Relaxed surfaces of TiAl2Cr3 (P-3m1)

Miller indices refer to the conventional cell with roughly a = 4.4 Å, c = 5.3 Å. A slab's termination, or an adsorbate's site, needn't be the most stable one. Unless it was free, the lattice is the bulk crystal's, which may come from another functional.

A (10-11) slab (16 Al, 24 Cr and 8 Ti atoms, net moment 0.1 μB), relaxed in r2SCAN with the first 24 atoms held:
48
Lattice="4.3612 0 0 0 13.0766 0 0 0 25.5581" pbc="T T F"
Cr 2.181 8.669 10.433
Cr 0 2.161 10.454
Cr 2.181 4.4 10.496
Cr 0 6.535 10.465
Cr 0 10.909 10.476
Cr 2.181 13.073 10.465
Al 0 0.046 12.042
Ti 2.181 2.213 12.034
Al 0 4.327 11.987
Al 2.181 6.561 12.026
Ti 0 8.675 11.979
Al 2.181 10.842 11.97
Cr 2.181 4.353 13.548
Cr 0 6.488 13.516
Cr 0 10.891 13.548
Cr 2.181 13.055 13.537
Cr 0 2.219 13.579
Cr 2.181 8.727 13.559
Ti 0 0.032 15.117
Al 2.181 2.145 15.07
Al 0 4.38 15.109
Ti 2.181 6.493 15.062
Al 0 8.66 15.053
Al 2.181 10.941 15.125
Cr 2.181 4.336 7.3
Cr 0 10.875 7.31
Cr 2.181 0.008 7.42
Cr 0 2.146 7.43
Cr 0 6.536 7.397
Cr 2.181 8.674 7.41
Al 2.181 2.219 8.937
Ti 0 4.34 8.906
Al 2.181 6.47 8.885
Al 0 8.738 8.916
Ti 2.181 10.861 8.898
Al 0 13.018 8.898
Cr 0 2.234 16.531
Cr 2.181 8.749 16.488
Cr 2.181 4.34 16.648
Cr 0 6.497 16.584
Cr 0 10.879 16.642
Cr 2.181 13.058 16.616
Al 0 0.047 17.925
Al 2.181 6.589 17.896
Al 2.181 2.118 18
Ti 0 4.501 18.042
Al 0 8.639 17.964
Ti 2.181 11.017 18.037

A (01-12) slab (20 Al, 30 Cr and 10 Ti atoms, net moment 0.3 μB), relaxed in r2SCAN:
60
Lattice="4.3612 0 0 0 18.498 0 0 0 23.5193" pbc="T T F"
Al 2.181 12.394 7.14
Al 2.181 3.141 7.156
Ti 2.181 6.184 7.24
Ti 2.181 15.425 7.246
Al 2.181 0.02 7.265
Al 2.181 9.268 7.261
Cr 0 7.736 7.431
Cr 0 16.985 7.431
Cr 0 1.619 7.478
Cr 0 4.611 7.475
Cr 0 10.873 7.487
Cr 0 13.851 7.481
Ti 0 0.033 9.529
Al 0 6.198 9.535
Ti 0 9.282 9.532
Al 0 15.444 9.534
Cr 2.181 1.567 9.562
Al 0 3.096 9.617
Cr 2.181 4.652 9.555
Cr 2.181 7.707 9.561
Cr 2.181 10.818 9.554
Al 0 12.344 9.626
Cr 2.181 13.9 9.553
Cr 2.181 16.957 9.56
Al 2.181 0.014 11.732
Al 2.181 9.263 11.73
Cr 0 1.524 11.758
Ti 2.181 3.086 11.76
Cr 0 4.647 11.755
Al 2.181 6.155 11.79
Cr 0 7.709 11.76
Cr 0 10.772 11.764
Ti 2.181 12.332 11.759
Cr 0 13.895 11.762
Al 2.181 15.404 11.787
Cr 0 16.958 11.76
Al 0 3.074 13.893
Al 0 12.322 13.903
Cr 2.181 1.518 13.966
Cr 2.181 4.601 13.965
Ti 0 6.137 13.987
Cr 2.181 7.712 13.959
Al 0 9.221 13.984
Cr 2.181 10.766 13.965
Cr 2.181 13.851 13.957
Ti 0 15.385 13.99
Cr 2.181 16.959 13.959
Al 0 18.472 13.985
Cr 0 1.567 16.038
Cr 0 4.545 16.032
Cr 0 10.807 16.044
Cr 0 13.799 16.042
Cr 0 7.683 16.089
Cr 0 16.932 16.088
Al 2.181 6.15 16.258
Ti 2.181 9.234 16.279
Al 2.181 15.398 16.254
Ti 2.181 18.492 16.273
Al 2.181 3.024 16.38
Al 2.181 12.277 16.364

A (11-20) slab (20 Al, 30 Cr and 10 Ti atoms, net moment 1.6 μB), relaxed in r2SCAN:
60
Lattice="7.5538 0 0 0 10.6742 0 0 0 23.4223" pbc="T T F"
Al 5.024 1.799 7.185
Al 2.529 3.538 7.185
Ti 7.547 5.341 7.211
Al 5.024 7.135 7.166
Al 2.53 8.876 7.166
Ti 0.007 10.67 7.211
Cr 2.508 0.86 7.409
Cr 5.046 4.477 7.409
Cr 2.496 6.202 7.426
Cr 5.058 9.809 7.426
Cr 0 2.669 7.466
Cr 0 8.006 7.471
Cr 6.297 0.922 9.494
Al 1.267 1.727 9.535
Al 6.286 3.61 9.535
Cr 1.257 4.415 9.494
Ti 3.781 5.338 9.504
Cr 6.29 6.265 9.48
Cr 1.263 9.746 9.48
Ti 3.772 10.673 9.504
Cr 3.777 2.669 9.575
Al 1.257 7.072 9.558
Cr 3.777 8.006 9.564
Al 6.297 8.939 9.558
Cr 2.532 0.925 11.711
Al 5.058 1.719 11.711
Cr 0 2.669 11.711
Al 2.496 3.618 11.711
Cr 5.022 4.412 11.711
Ti 0.004 5.4 11.711
Cr 2.553 6.266 11.711
Al 5.077 7.067 11.711
Cr 0 8.006 11.711
Al 2.477 8.944 11.711
Cr 5 9.746 11.711
Ti 7.55 10.611 11.711
Cr 3.777 2.669 13.847
Cr 6.297 0.922 13.928
Al 1.267 1.727 13.887
Al 6.286 3.61 13.887
Cr 1.257 4.415 13.928
Ti 3.781 5.338 13.918
Cr 6.29 6.265 13.942
Al 1.257 7.072 13.865
Cr 3.777 8.006 13.858
Al 6.297 8.939 13.865
Cr 1.263 9.746 13.942
Ti 3.772 10.673 13.918
Cr 2.508 0.86 16.013
Cr 0 2.669 15.956
Cr 5.046 4.477 16.013
Cr 2.496 6.202 15.997
Cr 0 8.006 15.951
Cr 5.058 9.809 15.997
Al 5.024 1.799 16.237
Al 2.529 3.538 16.237
Ti 7.547 5.341 16.211
Ti 0.007 10.67 16.211
Al 5.024 7.135 16.256
Al 2.53 8.876 16.256

A (0001) slab (8 Al, 12 Cr and 4 Ti atoms, net moment 3.8 μB), relaxed in r2SCAN:
24
Lattice="4.3612 0 0 0 7.5538 0 0 0 25.3742" pbc="T T F"
Cr 0 0.025 7.493
Al 2.181 6.122 8.248
Al 0 2.632 8.302
Cr 2.181 1.165 8.946
Cr 0 5.101 9.167
Ti 2.181 3.745 9.747
Ti 0 0.016 9.966
Cr 2.181 6.274 10.926
Cr 0 2.541 10.995
Al 2.181 1.247 11.691
Al 0 5.051 11.784
Cr 0 0.031 12.715
Cr 2.181 3.746 12.659
Al 2.181 6.28 13.59
Al 0 2.53 13.683
Cr 2.181 1.236 14.38
Cr 0 5.057 14.449
Ti 2.181 3.761 15.408
Ti 0 0.032 15.627
Cr 2.181 6.23 16.207
Cr 0 2.611 16.428
Al 2.181 1.145 17.072
Al 0 5.209 17.126
Cr 2.181 3.752 17.881

A (10-10) slab (12 Al, 18 Cr and 6 Ti atoms, net moment 0.2 μB), relaxed in r2SCAN with the first 12 atoms held:
36
Lattice="4.3612 0 0 0 10.6742 0 0 0 24.7717" pbc="T T F"
Cr 2.181 2.669 11.127
Ti 2.181 5.384 11.127
Cr 2.181 8.006 11.127
Ti 2.181 10.627 11.127
Cr 0 0.908 12.386
Al 0 3.62 12.386
Cr 0 6.282 12.386
Al 0 8.929 12.386
Al 2.181 1.717 13.645
Cr 2.181 4.429 13.645
Al 2.181 7.082 13.645
Cr 2.181 9.73 13.645
Ti 0 5.232 7.431
Ti 0 10.57 7.438
Cr 0 2.526 7.576
Cr 0 7.864 7.57
Al 2.181 3.709 8.524
Al 2.181 9.045 8.52
Cr 2.181 1.028 8.607
Cr 2.181 6.372 8.593
Cr 0 4.41 9.845
Cr 0 9.74 9.845
Al 0 7.036 9.945
Al 0 1.695 9.95
Cr 0 2.739 14.811
Cr 0 8.087 14.818
Ti 0 0.055 14.896
Ti 0 5.404 14.876
Cr 2.181 0.85 16.225
Cr 2.181 6.19 16.221
Al 2.181 3.521 16.307
Al 2.181 8.856 16.32
Cr 0 4.648 17.324
Cr 0 9.989 17.336
Al 0 1.995 17.378
Al 0 7.33 17.378

A (10-12) slab (20 Al, 30 Cr and 10 Ti atoms, net moment 3.9 μB), relaxed in r2SCAN:
60
Lattice="4.3612 0 0 0 18.498 0 0 0 24.8399" pbc="T T F"
Al 0 4.182 7.401
Cr 2.181 8.971 7.392
Al 0 13.454 7.409
Cr 2.181 18.317 7.361
Ti 2.181 6.004 7.808
Ti 2.181 15.314 7.847
Cr 0 1.492 8.15
Cr 0 10.726 8.126
Al 0 8.091 8.59
Al 0 17.348 8.568
Cr 2.181 3.538 8.693
Cr 2.181 12.82 8.673
Al 2.181 1.069 9.621
Cr 0 5.672 9.554
Al 2.181 10.329 9.591
Cr 0 14.96 9.566
Ti 0 3.06 10.215
Cr 2.181 7.651 10.171
Ti 0 12.328 10.188
Cr 2.181 16.932 10.229
Al 2.181 5.075 10.883
Cr 0 9.733 10.927
Al 2.181 14.338 10.875
Cr 0 0.477 10.954
Al 0 7.215 11.7
Cr 2.181 11.843 11.741
Al 0 16.46 11.724
Cr 2.181 2.591 11.766
Cr 0 4.62 12.42
Ti 2.181 9.245 12.397
Cr 0 13.869 12.42
Ti 2.181 18.493 12.443
Al 0 2.024 13.14
Cr 2.181 6.648 13.073
Al 0 11.277 13.115
Cr 2.181 15.894 13.099
Cr 0 8.762 13.886
Cr 0 18.004 13.913
Al 2.181 4.164 13.957
Al 2.181 13.399 13.965
Ti 0 6.179 14.625
Cr 2.181 10.805 14.611
Cr 2.181 1.589 14.668
Ti 0 15.409 14.652
Al 2.181 8.17 15.218
Al 2.181 17.409 15.249
Cr 0 3.567 15.286
Cr 0 12.777 15.274
Cr 2.181 5.701 16.147
Cr 2.181 14.917 16.167
Al 0 1.148 16.25
Al 0 10.389 16.272
Cr 0 7.747 16.69
Cr 0 17.012 16.714
Ti 2.181 3.235 17.032
Ti 2.181 12.423 16.992
Cr 2.181 0.268 17.448
Al 0 5.057 17.439
Al 0 14.283 17.431
Cr 2.181 9.421 17.479

A (01-11) slab (16 Al, 24 Cr and 8 Ti atoms, net moment 2.3 μB), relaxed in r2SCAN:
48
Lattice="4.3612 0 0 0 13.0766 0 0 0 26.9773" pbc="T T F"
Ti 0 0.191 7.402
Cr 2.181 1.641 7.94
Cr 0 8.123 7.941
Al 0 3.013 8.266
Al 2.181 9.589 8.254
Cr 2.181 4.342 8.968
Cr 0 10.924 8.982
Al 2.181 12.41 9.224
Al 0 5.778 9.259
Cr 2.181 7.235 9.75
Cr 0 0.693 9.834
Ti 0 8.706 10.376
Ti 2.181 2.15 10.454
Cr 2.181 10.244 10.869
Cr 0 3.66 10.955
Al 2.181 5.096 11.46
Al 0 11.642 11.492
Cr 2.181 13.073 11.949
Cr 0 6.547 11.983
Al 0 1.46 12.414
Al 2.181 8.035 12.362
Cr 2.181 2.88 12.976
Cr 0 9.405 12.976
Ti 2.181 10.939 13.442
Ti 0 4.327 13.535
Cr 2.181 5.861 14.001
Cr 0 12.386 14.001
Al 2.181 0.729 14.563
Al 0 7.23 14.615
Cr 0 2.193 15.029
Cr 2.181 8.718 14.994
Al 2.181 3.624 15.485
Al 0 10.17 15.517
Cr 2.181 11.606 16.022
Cr 0 5.022 16.109
Ti 0 0.039 16.523
Ti 2.181 6.559 16.602
Cr 2.181 1.496 17.143
Cr 0 8.03 17.227
Al 2.181 9.488 17.719
Al 0 2.856 17.753
Cr 2.181 4.341 17.996
Cr 0 10.923 18.009
Al 0 5.676 18.723
Al 2.181 12.253 18.711
Cr 0 0.547 19.037
Cr 2.181 7.142 19.037
Ti 2.181 1.998 19.575

A (10-13) slab (28 Al, 42 Cr and 14 Ti atoms, net moment 2.3 μB), relaxed in r2SCAN:
84
Lattice="4.3612 0 0 0 25.0494 0 0 0 26.403" pbc="T T F"
Cr 2.181 22.461 7.469
Ti 2.181 19.608 7.685
Cr 2.181 16.917 7.906
Al 2.181 14.256 8.126
Al 0 1.541 8.157
Cr 2.181 11.53 8.402
Cr 0 23.856 8.519
Al 2.181 8.844 8.585
Al 0 21.209 8.555
Ti 2.181 3.287 8.882
Cr 2.181 6.209 8.942
Cr 0 18.575 8.924
Ti 0 15.863 9.029
Cr 2.181 0.648 9.32
Cr 0 13.214 9.337
Al 0 10.522 9.591
Cr 0 7.803 9.83
Al 2.181 23.154 9.92
Al 0 5.126 9.967
Cr 2.181 20.511 10.032
Al 2.181 17.872 10.274
Cr 0 2.611 10.536
Cr 2.181 15.251 10.62
Ti 2.181 12.547 10.725
Ti 0 25.007 10.809
Cr 2.181 9.919 11.03
Cr 0 22.352 11.114
Al 2.181 7.266 11.301
Al 0 19.744 11.386
Cr 2.181 4.513 11.458
Cr 0 17.066 11.631
Al 2.181 1.835 11.744
Al 0 14.392 11.804
Cr 0 11.758 12.093
Ti 0 9.097 12.273
Cr 2.181 24.299 12.261
Cr 0 6.429 12.535
Ti 2.181 21.63 12.471
Cr 2.181 18.965 12.712
Al 0 3.814 12.887
Al 2.181 16.336 13.01
Cr 0 1.137 13.202
Cr 2.181 13.662 13.202
Al 2.181 10.988 13.393
Al 0 23.509 13.516
Cr 2.181 8.359 13.691
Ti 2.181 5.694 13.932
Cr 0 20.894 13.868
Cr 2.181 3.025 14.142
Ti 0 18.227 14.131
Cr 0 15.566 14.31
Al 0 12.931 14.599
Al 2.181 0.439 14.659
Cr 0 10.257 14.772
Cr 2.181 22.81 14.945
Al 0 7.58 15.017
Al 2.181 20.058 15.102
Cr 0 4.972 15.289
Cr 2.181 17.405 15.373
Ti 0 2.317 15.594
Ti 2.181 14.777 15.678
Cr 2.181 12.072 15.783
Cr 0 24.713 15.867
Al 2.181 9.452 16.129
Cr 2.181 6.813 16.371
Al 0 22.197 16.436
Al 2.181 4.17 16.483
Cr 0 19.521 16.573
Al 0 16.802 16.812
Cr 2.181 1.626 17.083
Cr 0 14.11 17.066
Ti 0 11.46 17.374
Cr 0 8.749 17.479
Cr 2.181 21.115 17.461
Ti 2.181 24.037 17.521
Al 0 6.115 17.848
Al 2.181 18.48 17.818
Cr 0 3.467 17.884
Cr 2.181 15.793 18.001
Al 0 0.733 18.247
Al 2.181 13.068 18.277
Cr 2.181 10.406 18.497
Ti 2.181 7.716 18.718
Cr 2.181 4.863 18.934

A (10-14) slab (36 Al, 54 Cr and 18 Ti atoms), relaxed in r2SCAN:
108
Lattice="4.3612 0 0 0 32.0451 0 0 0 24.8818" pbc="T T F"
Al 0 3.683 7.436
Ti 0 8.975 7.448
Al 0 14.313 7.441
Al 0 19.705 7.435
Ti 0 24.996 7.446
Al 0 30.336 7.441
Cr 0 0.968 7.485
Cr 0 6.324 7.48
Cr 0 16.989 7.484
Cr 0 22.345 7.479
Cr 0 11.715 7.58
Cr 0 27.737 7.579
Ti 2.181 5.201 8.476
Al 2.181 10.519 8.485
Ti 2.181 21.223 8.475
Al 2.181 26.541 8.484
Cr 2.181 2.554 8.563
Cr 2.181 7.883 8.619
Cr 2.181 13.195 8.595
Al 2.181 15.891 8.573
Cr 2.181 18.576 8.563
Cr 2.181 23.904 8.618
Cr 2.181 29.218 8.593
Al 2.181 31.913 8.573
Ti 0 1.781 9.887
Al 0 7.128 9.899
Cr 0 9.803 9.877
Ti 0 17.802 9.886
Al 0 23.15 9.897
Cr 0 25.825 9.875
Cr 0 4.476 10
Al 0 12.507 10.008
Cr 0 15.169 9.971
Cr 0 20.497 10
Al 0 28.53 10.007
Cr 0 31.192 9.97
Al 2.181 3.518 11.116
Ti 2.181 14.223 11.142
Al 2.181 19.541 11.116
Ti 2.181 30.245 11.14
Cr 2.181 0.865 11.174
Cr 2.181 6.2 11.161
Al 2.181 8.903 11.155
Cr 2.181 11.547 11.154
Cr 2.181 16.888 11.174
Cr 2.181 22.223 11.16
Al 2.181 24.925 11.153
Cr 2.181 27.569 11.152
Cr 0 2.667 12.441
Cr 0 7.998 12.405
Ti 0 10.678 12.442
Al 0 16.01 12.416
Cr 0 18.689 12.441
Cr 0 24.021 12.404
Ti 0 26.7 12.44
Al 0 32.033 12.415
Al 0 5.346 12.467
Cr 0 13.358 12.478
Al 0 21.369 12.466
Cr 0 29.38 12.477
Cr 2.181 4.468 13.708
Ti 2.181 7.133 13.741
Cr 2.181 9.81 13.73
Al 2.181 12.454 13.729
Cr 2.181 15.156 13.722
Cr 2.181 20.49 13.708
Ti 2.181 23.156 13.74
Cr 2.181 25.832 13.728
Al 2.181 28.476 13.727
Cr 2.181 31.178 13.721
Al 2.181 1.816 13.766
Al 2.181 17.838 13.766
Cr 0 0.857 14.881
Cr 0 6.186 14.912
Al 0 8.848 14.875
Cr 0 16.881 14.882
Cr 0 22.209 14.911
Al 0 24.871 14.874
Ti 0 3.552 14.995
Cr 0 11.553 15.007
Al 0 14.228 14.985
Ti 0 19.576 14.996
Cr 0 27.575 15.005
Al 0 30.25 14.983
Cr 2.181 2.779 16.319
Al 2.181 5.465 16.309
Cr 2.181 8.161 16.289
Cr 2.181 13.474 16.264
Cr 2.181 18.802 16.318
Al 2.181 21.488 16.309
Cr 2.181 24.183 16.287
Cr 2.181 29.496 16.263
Ti 2.181 0.132 16.406
Al 2.181 10.837 16.398
Ti 2.181 16.155 16.407
Al 2.181 26.859 16.396
Cr 0 9.641 17.303
Cr 0 25.663 17.302
Al 0 1.65 17.446
Cr 0 4.366 17.397
Al 0 7.043 17.441
Ti 0 12.382 17.435
Cr 0 15.033 17.402
Al 0 17.674 17.447
Cr 0 20.389 17.398
Al 0 23.065 17.441
Ti 0 28.403 17.434
Cr 0 31.055 17.402

A (20-21) slab (24 Al, 36 Cr and 12 Ti atoms, net moment 1.1 μB), relaxed in r2SCAN:
72
Lattice="8.7223 0 0 2.1806 11.3227 0 0 0 25.3817" pbc="T T F"
Cr 8.702 2.276 7.559
Al 6.552 6.92 7.804
Al 2.186 7.012 7.846
Cr 2.053 0.391 7.998
Cr 6.677 0.411 8.022
Ti 8.896 5.04 8.231
Ti 4.141 5.014 8.266
Cr 2.175 9.612 8.503
Cr 6.556 9.633 8.524
Al 6.423 3.038 8.684
Al 2.229 3.005 8.774
Cr 4.402 7.561 9.105
Cr 8.697 7.579 9.101
Al 4.371 0.906 9.247
Al 8.731 0.711 9.574
Cr 2.182 5.366 9.735
Cr 6.528 5.399 9.882
Ti 4.347 10.022 10.003
Ti 8.745 10.027 10.022
Cr 8.677 3.305 10.225
Cr 4.37 3.351 10.335
Al 2.185 7.891 10.586
Al 6.545 7.982 10.61
Cr 2.24 1.229 10.899
Cr 6.501 1.249 10.912
Al 4.265 5.826 11.149
Al 8.807 5.802 11.125
Cr 6.548 10.534 11.473
Cr 2.177 10.427 11.573
Ti 2.166 3.805 11.757
Ti 6.546 3.754 11.804
Cr 4.359 8.351 12.082
Cr 8.734 8.353 12.084
Al 4.348 1.732 12.413
Al 8.74 1.709 12.371
Cr 6.553 6.276 12.638
Cr 2.169 6.299 12.744
Al 4.375 10.842 12.969
Al 8.705 10.865 13.011
Cr 4.364 4.224 13.3
Cr 8.711 4.222 13.298
Ti 2.176 8.82 13.578
Ti 6.557 8.77 13.625
Cr 6.546 2.148 13.809
Cr 2.175 2.04 13.908
Al 4.458 6.748 14.233
Al 8.638 6.773 14.257
Cr 0.041 0.003 14.47
Cr 4.301 0.023 14.483
Al 2.177 4.592 14.772
Al 6.537 4.684 14.796
Cr 4.353 9.223 15.047
Cr 8.768 9.269 15.157
Ti 8.7 2.547 15.36
Ti 4.376 2.553 15.379
Cr 2.195 7.176 15.5
Cr 6.54 7.208 15.646
Al 6.533 0.541 15.808
Al 2.17 0.346 16.134
Cr 4.32 5.013 16.277
Cr 8.747 4.995 16.281
Al 6.493 9.57 16.607
Al 2.3 9.536 16.698
Cr 2.166 2.941 16.858
Cr 6.547 2.962 16.879
Ti 4.582 7.561 17.115
Ti 8.549 7.534 17.151
Cr 8.587 0.841 17.359
Cr 4.488 0.861 17.384
Al 6.537 5.562 17.535
Al 2.17 5.655 17.578
Cr 8.742 10.298 17.823

A (11-22) slab (28 Al, 42 Cr and 14 Ti atoms), relaxed in r2SCAN with the first 28 atoms held:
84
Lattice="7.5538 0 0 0 13.7847 0 0 0 25.9749" pbc="T T F"
Al 6.295 8.294 11.341
Cr 2.518 11.729 11.332
Al 6.295 1.424 11.359
Cr 2.518 4.864 11.355
Cr 1.259 8.914 11.848
Al 5.036 12.355 11.843
Cr 1.259 2.05 11.871
Al 5.036 5.484 11.861
Cr 0 6.199 12.446
Ti 3.777 9.609 12.416
Cr 0 13.092 12.446
Ti 3.777 2.79 12.475
Al 2.518 0.044 13.048
Cr 6.295 3.484 13.043
Al 2.518 6.914 13.03
Cr 6.295 10.349 13.02
Al 1.259 4.104 13.55
Cr 5.036 7.534 13.536
Al 1.259 10.975 13.532
Cr 5.036 0.67 13.559
Cr 3.777 4.819 14.134
Ti 0 8.229 14.104
Cr 3.777 11.712 14.134
Ti 0 1.41 14.164
Cr 2.518 2.105 14.732
Al 6.295 5.534 14.718
Cr 2.518 8.969 14.709
Al 6.295 12.449 14.736
Ti 7.187 6.649 7.446
Cr 3.688 3.359 7.513
Cr 3.701 10.257 7.507
Ti 7.19 13.564 7.456
Al 6.315 4.048 7.899
Cr 2.373 7.673 7.938
Al 6.324 10.96 7.899
Cr 2.377 0.799 7.958
Al 5.059 1.318 8.427
Cr 1.291 4.754 8.427
Al 5.055 8.191 8.402
Cr 1.3 11.676 8.433
Ti 3.872 5.592 8.901
Ti 3.882 12.496 8.895
Cr 0.036 1.978 9.096
Cr 0.025 8.86 9.079
Al 2.496 2.785 9.713
Cr 6.284 6.196 9.66
Al 2.484 9.663 9.68
Cr 6.293 13.105 9.668
Al 1.252 6.794 10.128
Cr 5.004 3.46 10.179
Cr 4.998 10.337 10.158
Al 1.265 13.704 10.154
Ti 7.536 4.12 10.724
Ti 7.534 11.011 10.71
Cr 3.777 0.67 10.776
Cr 3.765 7.547 10.75
Cr 1.236 6.174 15.244
Al 5.036 9.62 15.238
Cr 1.259 13.081 15.248
Al 5.083 2.718 15.302
Ti 3.87 0.034 15.849
Cr 0.049 3.521 15.831
Ti 3.814 6.855 15.803
Cr 0.005 10.283 15.775
Cr 6.35 0.691 16.321
Cr 6.374 7.596 16.271
Al 2.579 4.206 16.357
Al 2.516 11.086 16.359
Al 1.173 1.344 16.951
Al 1.242 8.201 16.997
Cr 5.016 11.645 17.024
Cr 5.048 4.828 17.056
Cr 3.719 2.098 17.522
Cr 3.769 9 17.48
Ti 7.495 12.5 17.53
Ti 7.479 5.712 17.706
Al 6.341 2.689 18.018
Cr 2.61 6.206 18.067
Al 6.351 9.573 18.149
Cr 2.624 13.097 18.073
Al 5.168 0.093 18.43
Cr 1.389 3.549 18.524
Al 5.172 7.039 18.528
Cr 1.441 10.364 18.577

A (11-21) slab (24 Al, 36 Cr and 12 Ti atoms, net moment 3.5 μB), relaxed in r2SCAN with the first 28 atoms held:
72
Lattice="7.5538 0 0 0 11.5307 0 0 0 26.4624" pbc="T T F"
Cr 3.777 1.646 11.038
Cr 0 7.411 11.038
Al 6.295 2.527 11.398
Al 2.518 8.266 11.387
Cr 1.259 3.275 11.704
Cr 5.036 9.007 11.69
Ti 0 9.837 12.029
Ti 3.777 4.16 12.065
Cr 6.295 4.99 12.405
Cr 2.518 10.722 12.391
Al 1.259 5.732 12.707
Al 5.036 11.471 12.697
Cr 0 0.821 13.057
Cr 3.777 6.586 13.057
Al 2.518 1.702 13.417
Al 6.295 7.441 13.406
Cr 5.036 2.45 13.722
Cr 1.259 8.182 13.709
Ti 3.777 9.013 14.048
Ti 0 3.335 14.084
Cr 2.518 4.165 14.423
Cr 6.295 9.897 14.409
Al 5.036 4.907 14.726
Al 1.259 10.646 14.715
Cr 0 5.761 15.075
Cr 3.777 11.527 15.075
Al 6.295 0.877 15.435
Al 2.518 6.616 15.424
Al 6.126 4.032 7.445
Al 2.346 9.796 7.588
Cr 1.08 4.889 7.796
Cr 4.85 10.661 7.77
Ti 3.718 5.584 7.953
Ti 7.552 11.364 8.125
Cr 2.515 0.773 8.352
Cr 6.246 6.483 8.384
Al 5.077 1.707 8.525
Al 1.277 7.461 8.624
Cr 3.848 8.162 9.011
Cr 0.043 2.482 9.054
Al 2.554 3.289 9.298
Al 6.377 9.052 9.33
Cr 4.979 4.112 9.769
Cr 1.2 9.858 9.786
Ti 3.671 10.644 10.046
Ti 7.542 4.919 10.07
Cr 6.251 0.02 10.338
Cr 2.525 5.768 10.357
Al 1.235 0.72 10.661
Al 5.034 6.549 10.696
Cr 1.275 1.599 15.74
Cr 5.025 7.413 15.748
Ti 3.876 2.511 16.096
Ti 0.029 8.242 16.076
Cr 6.347 3.294 16.331
Cr 2.588 9.067 16.389
Al 1.214 4.073 16.675
Al 5.072 9.88 16.719
Cr 3.697 4.975 17.11
Cr 7.537 10.689 17.085
Al 6.217 5.746 17.447
Al 2.437 0.042 17.567
Cr 5 0.785 17.777
Cr 1.249 6.597 17.752
Ti 7.534 1.805 18.043
Ti 3.798 7.428 18.257
Cr 2.631 2.602 18.401
Cr 6.365 8.266 18.362
Al 5.231 3.336 18.61
Al 1.414 9.091 18.785
Cr 0.253 4.323 19.036
Cr 3.948 9.931 19.023

A (12-32) slab (36 Al, 54 Cr and 18 Ti atoms, net moment 1.1 μB), relaxed in r2SCAN:
108
Lattice="11.5386 0 0 -4.9451 12.1055 0 0 0 24.8286" pbc="T T F"
Cr 6.79 0.511 7.42
Al 9.248 1.494 7.411
Al 2.641 3.417 7.416
Cr -1.453 6.565 7.413
Al 1.008 7.547 7.413
Al 5.938 9.481 7.4
Ti -0.689 11.531 7.44
Cr 0.143 2.504 7.532
Cr 5.101 4.369 7.487
Ti 7.546 5.481 7.457
Cr 3.444 8.555 7.522
Cr -3.135 10.423 7.495
Ti 3.234 6.041 8.435
Ti 6.533 12.091 8.43
Cr 0.777 5.035 8.539
Al 1.561 10.143 8.546
Cr 4.074 11.092 8.538
Cr 2.353 1.003 8.555
Al 4.845 1.977 8.599
Cr 7.332 3.021 8.614
Al 9.795 4.1 8.556
Cr 5.644 7.068 8.55
Al 8.141 8.029 8.588
Cr -0.909 9.076 8.62
Cr 8.229 5.743 9.82
Cr 0 11.783 9.807
Ti 7.4 0.672 9.872
Al 5.824 4.801 9.902
Ti -0.849 6.721 9.866
Al -2.418 10.854 9.924
Cr 9.952 1.743 9.961
Al 0.901 2.71 9.969
Cr 3.373 3.755 10.02
Cr 1.697 7.8 9.969
Al 4.185 8.767 9.964
Cr 6.66 9.812 10.009
Cr 0.784 0.308 11.148
Ti 3.312 1.265 11.149
Cr 5.762 2.407 11.132
Al 8.233 3.397 11.128
Al 1.633 5.419 11.083
Ti 6.613 7.365 11.11
Cr -2.491 8.454 11.106
Al -0.027 9.451 11.149
Al 4.918 11.471 11.088
Cr -0.818 4.37 11.166
Cr 4.1 6.367 11.153
Cr 2.469 10.423 11.165
Al 5.714 0.025 12.297
Al 9.031 6.088 12.288
Cr 8.213 0.988 12.39
Ti -0.825 2.019 12.413
Cr 1.665 3.059 12.444
Cr 6.593 5.046 12.414
Cr -0.016 7.034 12.385
Ti 2.474 8.073 12.415
Cr 4.974 9.105 12.439
Cr -1.648 11.099 12.414
Al 4.156 4.005 12.541
Al -4.066 10.068 12.531
Al 1.675 0.642 13.679
Cr 4.14 1.639 13.723
Ti 6.573 2.727 13.718
Cr 9.087 3.726 13.676
Al 0.016 4.674 13.745
Cr 2.466 5.723 13.663
Al 4.954 6.696 13.701
Cr 7.425 7.686 13.697
Ti -1.664 8.827 13.68
Cr 0.865 9.785 13.68
Al 3.323 10.727 13.741
Cr 5.773 11.776 13.664
Cr 6.527 0.28 14.819
Cr -1.724 6.338 14.808
Al 9.002 1.325 14.864
Cr -0.049 2.293 14.86
Al 7.363 5.292 14.926
Al 0.747 7.383 14.86
Cr 3.235 8.35 14.867
Al -0.879 11.345 14.905
Ti 2.497 3.372 14.963
Cr 4.958 4.35 15.009
Ti 5.787 9.421 14.957
Cr -3.297 10.415 15.022
Cr 2.558 1.017 16.209
Al 5.046 2.064 16.24
Cr 5.855 7.071 16.215
Al -3.197 8.116 16.229
Cr 7.543 3.025 16.278
Cr 0.872 5.057 16.29
Al 3.392 5.993 16.272
Cr -0.704 9.09 16.273
Cr 4.168 11.107 16.291
Al -4.858 12.055 16.283
Ti -1.586 4.052 16.393
Ti 1.709 10.108 16.398
Cr 9.743 1.538 17.307
Cr 8.086 5.724 17.342
Cr 1.506 7.589 17.297
Cr -0.162 11.775 17.333
Al 7.249 0.612 17.429
Al 0.64 2.546 17.415
Cr 3.101 3.528 17.416
Ti 5.641 4.612 17.371
Al -0.992 6.676 17.413
Al 3.939 8.599 17.417
Cr 6.396 9.582 17.408
Ti -2.607 10.667 17.388
